Relaxed structures from a DFT study of the etch step (*Ge)2(*GeH)GeH + HCl(g) → (*Ge)(*GeH)GeHCl + *GeH (HCl breaking the Ge-Ge back bond) on Ge(100)-(2×1), with one H on each dimer atom

They can include metastable forms, forms that only their symmetry keeps from distorting, and reference structures, such as a clean host or a free molecule. Many lattices were held, and may come from another functional. Learned potentials proposed many of the starting structures, and made any amorphous part.

A slab (1 Cl, 56 Ge and 25 H atoms), relaxed in r2SCAN+rVV10 with the first 32 atoms held:
82
Lattice="11.3135 0 0 0 11.3135 0 0 0 25" pbc="T T F"
H 3.677 0.849 6.007
H 9.331 0.846 6
H 4.808 1.98 6.007
H 10.467 1.982 6
H 0.846 3.674 6
H 6.505 3.677 6.007
H 1.982 4.811 6
H 7.637 4.808 6.007
H 3.674 6.503 6
H 9.334 6.505 6.007
H 4.811 7.639 6
H 10.465 7.637 6.007
H 0.849 9.334 6.007
H 6.503 9.331 6
H 1.98 10.465 6.007
H 7.639 10.467 6
Ge 2.828 0 6.937
Ge 8.485 0 6.937
Ge 0 2.828 6.937
Ge 5.657 2.828 6.937
Ge 2.828 5.657 6.937
Ge 8.485 5.657 6.937
Ge 0 8.485 6.937
Ge 5.657 8.485 6.937
Ge 1.414 1.414 8.352
Ge 7.071 1.414 8.352
Ge 4.243 4.243 8.352
Ge 9.899 4.243 8.352
Ge 1.414 7.071 8.352
Ge 7.071 7.071 8.352
Ge 4.243 9.899 8.352
Ge 9.899 9.899 8.352
Ge 11.297 0.016 9.761
Ge 8.512 2.801 9.762
Ge 2.803 2.856 9.763
Ge 0.023 5.635 9.762
Ge 5.637 5.675 9.763
Ge 2.856 8.456 9.763
Ge 8.462 8.508 9.762
Ge 5.679 11.292 9.762
Ge 4.239 1.416 11.089
Ge 7.07 4.234 11.092
Ge 9.901 7.072 11.092
Ge 1.417 9.891 11.093
Ge 9.907 1.41 11.261
Ge 1.415 4.248 11.268
Ge 4.24 7.058 11.267
Ge 7.068 9.897 11.261
Ge 5.654 2.825 12.464
Ge 8.489 5.648 12.452
Ge 0.007 8.477 12.467
Ge 2.832 11.308 12.454
Ge 0.006 2.827 12.725
Ge 2.827 5.654 12.749
Ge 5.652 8.478 12.72
Ge 8.489 11.31 12.718
Ge 1.502 1.33 14.015
Ge 6.992 1.485 14.014
Ge 4.317 4.144 14.037
Ge 9.823 4.323 14.018
Ge 7.157 6.987 14.004
Ge 1.333 7.152 14.047
Ge 9.979 9.816 14.015
Ge 4.159 9.971 14.016
Ge 5.136 0.512 15.278
Ge 3.365 2.271 15.295
Ge 7.967 3.342 15.276
Ge 6.206 5.112 15.255
Ge 10.772 6.186 15.293
Ge 9.008 7.954 15.276
Ge 2.293 9.03 15.292
Ge 0.523 10.79 15.277
H 5.52 0.129 16.726
H 2.986 2.62 16.749
H 8.333 2.978 16.734
H 5.853 5.499 16.718
H 8.612 8.336 16.721
H 2.68 8.691 16.747
H 0.141 11.177 16.725
H 11.115 5.804 16.751
H 4.061 5.575 17.175
Cl 2.795 5.654 17.412

A slab (1 Cl, 56 Ge and 25 H atoms), relaxed in r2SCAN+rVV10 with the first 32 atoms held:
82
Lattice="11.3135 0 0 0 11.3135 0 0 0 25" pbc="T T F"
H 3.677 0.849 6.007
H 9.331 0.846 6
H 4.808 1.98 6.007
H 10.467 1.982 6
H 0.846 3.674 6
H 6.505 3.677 6.007
H 1.982 4.811 6
H 7.637 4.808 6.007
H 3.674 6.503 6
H 9.334 6.505 6.007
H 4.811 7.639 6
H 10.465 7.637 6.007
H 0.849 9.334 6.007
H 6.503 9.331 6
H 1.98 10.465 6.007
H 7.639 10.467 6
Ge 2.828 0 6.937
Ge 8.485 0 6.937
Ge 0 2.828 6.937
Ge 5.657 2.828 6.937
Ge 2.828 5.657 6.937
Ge 8.485 5.657 6.937
Ge 0 8.485 6.937
Ge 5.657 8.485 6.937
Ge 1.414 1.414 8.352
Ge 7.071 1.414 8.352
Ge 4.243 4.243 8.352
Ge 9.899 4.243 8.352
Ge 1.414 7.071 8.352
Ge 7.071 7.071 8.352
Ge 4.243 9.899 8.352
Ge 9.899 9.899 8.352
Ge 11.294 0.02 9.761
Ge 8.51 2.804 9.763
Ge 2.804 2.854 9.762
Ge 0.023 5.637 9.764
Ge 5.635 5.677 9.763
Ge 2.853 8.459 9.764
Ge 8.461 8.51 9.761
Ge 5.679 11.293 9.763
Ge 4.245 1.421 11.093
Ge 7.071 4.241 11.093
Ge 9.9 7.076 11.092
Ge 1.416 9.897 11.093
Ge 9.906 1.414 11.262
Ge 1.419 4.247 11.266
Ge 4.241 7.064 11.266
Ge 7.071 9.901 11.261
Ge 2.831 0.001 12.455
Ge 5.653 2.835 12.468
Ge 8.488 5.657 12.454
Ge 0.001 8.486 12.466
Ge 8.488 0.002 12.721
Ge 0.007 2.831 12.725
Ge 2.835 5.65 12.745
Ge 5.66 8.478 12.721
Ge 1.506 1.338 14.02
Ge 6.996 1.497 14.015
Ge 4.33 4.159 14.049
Ge 9.822 4.326 14.014
Ge 7.152 6.981 14.013
Ge 1.326 7.144 14.032
Ge 9.974 9.818 14.022
Ge 4.173 9.983 14.011
Ge 5.139 0.525 15.282
Ge 3.368 2.286 15.296
Ge 7.966 3.356 15.275
Ge 6.204 5.122 15.29
Ge 10.768 6.188 15.292
Ge 9.004 7.955 15.279
Ge 2.291 9.034 15.259
Ge 0.52 10.798 15.28
H 5.521 0.132 16.728
H 8.351 2.973 16.723
H 5.866 5.509 16.738
H 11.121 5.806 16.745
H 8.616 8.338 16.727
H 2.676 8.676 16.729
H 0.158 11.168 16.737
H 2.981 2.636 16.75
H 2.759 6.926 17.186
Cl 2.851 5.661 17.43

A slab (1 Cl, 56 Ge and 25 H atoms), relaxed in r2SCAN+rVV10 with the first 32 atoms held:
82
Lattice="11.3135 0 0 0 11.3135 0 0 0 25" pbc="T T F"
H 3.677 0.849 6.007
H 9.331 0.846 6
H 4.808 1.98 6.007
H 10.467 1.982 6
H 0.846 3.674 6
H 6.505 3.677 6.007
H 1.982 4.811 6
H 7.637 4.808 6.007
H 3.674 6.503 6
H 9.334 6.505 6.007
H 4.811 7.639 6
H 10.465 7.637 6.007
H 0.849 9.334 6.007
H 6.503 9.331 6
H 1.98 10.465 6.007
H 7.639 10.467 6
Ge 2.828 0 6.937
Ge 8.485 0 6.937
Ge 0 2.828 6.937
Ge 5.657 2.828 6.937
Ge 2.828 5.657 6.937
Ge 8.485 5.657 6.937
Ge 0 8.485 6.937
Ge 5.657 8.485 6.937
Ge 1.414 1.414 8.352
Ge 7.071 1.414 8.352
Ge 4.243 4.243 8.352
Ge 9.899 4.243 8.352
Ge 1.414 7.071 8.352
Ge 7.071 7.071 8.352
Ge 4.243 9.899 8.352
Ge 9.899 9.899 8.352
Ge 11.293 0.019 9.762
Ge 8.508 2.805 9.761
Ge 2.802 2.856 9.762
Ge 0.022 5.638 9.763
Ge 5.633 5.678 9.763
Ge 2.853 8.46 9.763
Ge 8.46 8.51 9.762
Ge 5.677 11.294 9.763
Ge 4.239 1.419 11.091
Ge 7.068 4.241 11.091
Ge 9.901 7.076 11.092
Ge 1.414 9.894 11.094
Ge 9.9 1.413 11.259
Ge 1.415 4.249 11.266
Ge 4.239 7.067 11.267
Ge 7.066 9.899 11.263
Ge 2.828 0 12.456
Ge 5.652 2.832 12.464
Ge 8.482 5.659 12.451
Ge 0.004 8.48 12.469
Ge 8.483 -0.001 12.72
Ge 11.308 2.836 12.718
Ge 2.827 5.659 12.744
Ge 5.653 8.481 12.727
Ge 1.482 1.332 14.008
Ge 6.991 1.496 14.015
Ge 4.332 4.169 14.036
Ge 9.814 4.328 14.01
Ge 7.15 6.984 14.014
Ge 1.329 7.151 14.046
Ge 9.973 9.818 14.017
Ge 4.153 9.975 14.022
Ge 5.136 0.517 15.279
Ge 3.365 2.278 15.256
Ge 7.961 3.355 15.274
Ge 6.204 5.124 15.29
Ge 10.767 6.184 15.29
Ge 9.005 7.954 15.276
Ge 2.288 9.026 15.296
Ge 0.519 10.79 15.281
H 5.503 0.152 16.737
H 2.983 2.639 16.727
H 8.348 2.973 16.722
H 5.858 5.502 16.739
H 11.107 5.795 16.744
H 8.618 8.337 16.724
H 0.139 11.184 16.728
H 2.673 8.681 16.752
H 2.924 4.425 17.203
Cl 2.833 5.686 17.458

A slab (1 Cl, 56 Ge and 25 H atoms), relaxed in r2SCAN+rVV10 with the first 32 atoms held:
82
Lattice="11.3135 0 0 0 11.3135 0 0 0 25" pbc="T T F"
H 3.677 0.849 6.007
H 9.331 0.846 6
H 4.808 1.98 6.007
H 10.467 1.982 6
H 0.846 3.674 6
H 6.505 3.677 6.007
H 1.982 4.811 6
H 7.637 4.808 6.007
H 3.674 6.503 6
H 9.334 6.505 6.007
H 4.811 7.639 6
H 10.465 7.637 6.007
H 0.849 9.334 6.007
H 6.503 9.331 6
H 1.98 10.465 6.007
H 7.639 10.467 6
Ge 2.828 0 6.937
Ge 8.485 0 6.937
Ge 0 2.828 6.937
Ge 5.657 2.828 6.937
Ge 2.828 5.657 6.937
Ge 8.485 5.657 6.937
Ge 0 8.485 6.937
Ge 5.657 8.485 6.937
Ge 1.414 1.414 8.352
Ge 7.071 1.414 8.352
Ge 4.243 4.243 8.352
Ge 9.899 4.243 8.352
Ge 1.414 7.071 8.352
Ge 7.071 7.071 8.352
Ge 4.243 9.899 8.352
Ge 9.899 9.899 8.352
Ge 5.662 0.013 9.751
Ge 11.289 0.022 9.761
Ge 8.501 2.805 9.764
Ge 2.81 2.853 9.774
Ge 0.036 5.63 9.775
Ge 5.63 5.676 9.763
Ge 2.851 8.45 9.759
Ge 8.466 8.502 9.755
Ge 4.244 1.438 11.128
Ge 7.051 4.229 11.098
Ge 9.894 7.053 11.096
Ge 1.407 9.883 11.078
Ge 7.073 9.939 11.193
Ge 9.897 1.421 11.259
Ge 1.443 4.246 11.3
Ge 4.249 7.07 11.27
Ge 2.805 11.306 12.441
Ge 5.673 2.84 12.531
Ge 8.453 5.648 12.456
Ge 0.003 8.464 12.455
Ge 5.656 8.569 12.635
Ge 11.293 2.842 12.732
Ge 8.493 11.284 12.695
Ge 2.871 5.662 12.802
Ge 7.165 7.129 13.888
Ge 1.438 1.291 13.99
Ge 7.004 1.419 14.023
Ge 9.782 4.336 14.033
Ge 1.314 7.141 14.047
Ge 9.973 9.792 14.005
Ge 4.136 9.967 13.991
Ge 4.333 4.11 14.16
H 6.189 6.233 14.654
Ge 5.102 0.483 15.276
Ge 3.282 2.206 15.272
Ge 10.739 6.199 15.305
Ge 8.974 7.97 15.283
Ge 2.29 9.008 15.285
Ge 0.505 10.758 15.276
Ge 8.112 3.137 15.363
Ge 6.001 4.24 16.039
H 5.48 0.088 16.723
H 2.896 2.548 16.729
H 8.721 2.56 16.664
H 8.558 8.378 16.71
H 2.694 8.647 16.732
H 0.121 11.16 16.719
H 11.109 5.816 16.756
H 5.416 3.245 17.073
Cl 6.205 6.005 17.322

A slab (1 Cl, 56 Ge and 25 H atoms), relaxed in r2SCAN+rVV10 with the first 32 atoms held:
82
Lattice="11.3135 0 0 0 11.3135 0 0 0 25" pbc="T T F"
H 3.677 0.848 6.007
H 9.331 0.846 6
H 4.808 1.98 6.007
H 10.467 1.982 6
H 0.846 3.674 6
H 6.505 3.677 6.007
H 1.982 4.811 6
H 7.637 4.808 6.007
H 3.674 6.503 6
H 9.334 6.505 6.007
H 4.811 7.639 6
H 10.465 7.637 6.007
H 0.848 9.334 6.007
H 6.503 9.331 6
H 1.98 10.465 6.007
H 7.639 10.467 6
Ge 2.828 0 6.937
Ge 8.485 0 6.937
Ge 0 2.828 6.937
Ge 5.657 2.828 6.937
Ge 2.828 5.657 6.937
Ge 8.485 5.657 6.937
Ge 0 8.485 6.937
Ge 5.657 8.485 6.937
Ge 1.414 1.414 8.352
Ge 7.071 1.414 8.352
Ge 4.243 4.243 8.352
Ge 9.899 4.243 8.352
Ge 1.414 7.071 8.352
Ge 7.071 7.071 8.352
Ge 4.243 9.899 8.352
Ge 9.899 9.899 8.352
Ge 11.293 0.021 9.763
Ge 2.817 2.845 9.755
Ge 8.511 2.809 9.766
Ge 11.3 5.649 9.753
Ge 5.639 5.682 9.765
Ge 2.866 8.458 9.762
Ge 8.463 8.503 9.775
Ge 5.684 11.276 9.777
Ge 4.263 1.417 11.104
Ge 7.088 4.261 11.103
Ge 9.878 7.071 11.132
Ge 1.432 9.901 11.082
Ge 1.378 4.239 11.194
Ge 9.896 1.412 11.263
Ge 4.246 7.061 11.274
Ge 7.069 9.867 11.302
Ge 5.671 2.859 12.462
Ge 8.484 5.634 12.537
Ge 0.012 8.505 12.452
Ge 2.852 11.306 12.462
Ge 2.748 5.653 12.645
Ge 8.475 0.016 12.736
Ge 0.035 2.816 12.698
Ge 5.655 8.438 12.806
Ge 4.189 4.143 13.897
Ge 1.527 1.337 14.016
Ge 6.986 1.531 14.039
Ge 9.903 4.306 14.032
Ge 1.35 7.173 14.006
Ge 10.029 9.873 13.998
Ge 4.179 9.995 14.057
Ge 7.212 6.981 14.162
H 5.088 5.114 14.665
Ge 5.124 0.572 15.313
Ge 3.352 2.333 15.293
Ge 10.829 6.213 15.288
Ge 9.109 8.033 15.279
Ge 2.31 9.026 15.299
Ge 0.556 10.809 15.288
Ge 8.177 3.204 15.373
Ge 7.075 5.316 16.044
H 8.745 2.602 16.681
H 2.947 2.752 16.72
H 11.22 5.84 16.737
H 8.759 8.419 16.736
H 2.665 8.626 16.747
H 0.155 11.193 16.733
H 5.509 0.201 16.763
H 8.075 5.901 17.073
Cl 5.311 5.111 17.33
